YAg4Ga (Cmmm)

This crystal was derived from YCu4Ga (Cmmm; itself a constructed crystal) by replacing Cu by Ag.

How was it computed?
Structure relaxed by PBEsol in the program VASP. Also run on that structure: the hybrid HSE06 (VASP). Relaxed separately: the machine-learned potential PET-OMat-S and rMS-RPBEl (VASP).

Computing times, on virtual CPUs of a shared Intel Xeon server
Method | k-points | One run
PBEsol (VASP) | 8×8×9 | 2.3 min on 2 CPUs
rMS-RPBEl (VASP) | 8×8×9 | 3.3 min on 16 CPUs
HSE06 (VASP) | 6×6×8 | 26 min on 16 CPUs
PET-OMat-S | n/a | under 1 s on 1 CPU
One run is the wall time to compute the 6-atom cell from scratch, at fixed geometry with those k-points, plus any analysis of its bands, orbitals and charges, which differs between methods. HSE06 (VASP) takes its exact exchange from every second k-point along each axis.

A machine-learned potential finds that this structure, once disturbed, distorts and gains at least 37 meV per atom. HSE06 tends to make a metal's bands too wide and its moments too large, so a GGA is often nearer to measurement. rMS-RPBEl is a regularised meta-GGA “made simple”, meant for molecules on metals. The density of states is a broadened average over interpolated bands, and can be 20% or more from the value at the Fermi level itself.

Where are the atoms?
data_YAg4Ga
_symmetry_space_group_name_H-M 'Cmmm'
_symmetry_Int_Tables_number 65
_cell_length_a 5.506
_cell_length_b 9.049
_cell_length_c 4.564
_cell_angle_alpha 90
_cell_angle_beta 90
_cell_angle_gamma 90
loop_
_atom_site_label
_atom_site_fract_x
_atom_site_fract_y
_atom_site_fract_z
Ag1 0.25 0.25 0.5
Ag2 0 0.3391 0
Ga1 0 0.5 0.5
Y1 0 0 0

What does the calculation predict?
Property | PBEsol | HSE06 | PET-OMat-S | rMS-RPBEl
Formation energy (eV/atom) | −0.235 | n/a | −0.206 | n/a
Volume per atom (Å³) | 18.95 | n/a | 20.15 | 19.60
Bulk modulus (GPa) | 102 | n/a | 76 | n/a
Density of states at E_F (states/eV per atom) | 0.47 | 0.34 | n/a | 0.46
Shear modulus (GPa) | 38 | n/a | 26 | n/a
Debye temperature from elasticity (K) | 265 | n/a | 222 | n/a

It has no band gap in PBEsol, and the states at the Fermi level are mainly Y d, Ag p and Ag d. It has none in HSE06 either. mBEEF in the program VASP has no result, as its relaxation didn't settle in 14 steps.

What is known of its stability?
At 0 K, PET-OMat-S finds a vibration that is very soft or unstable.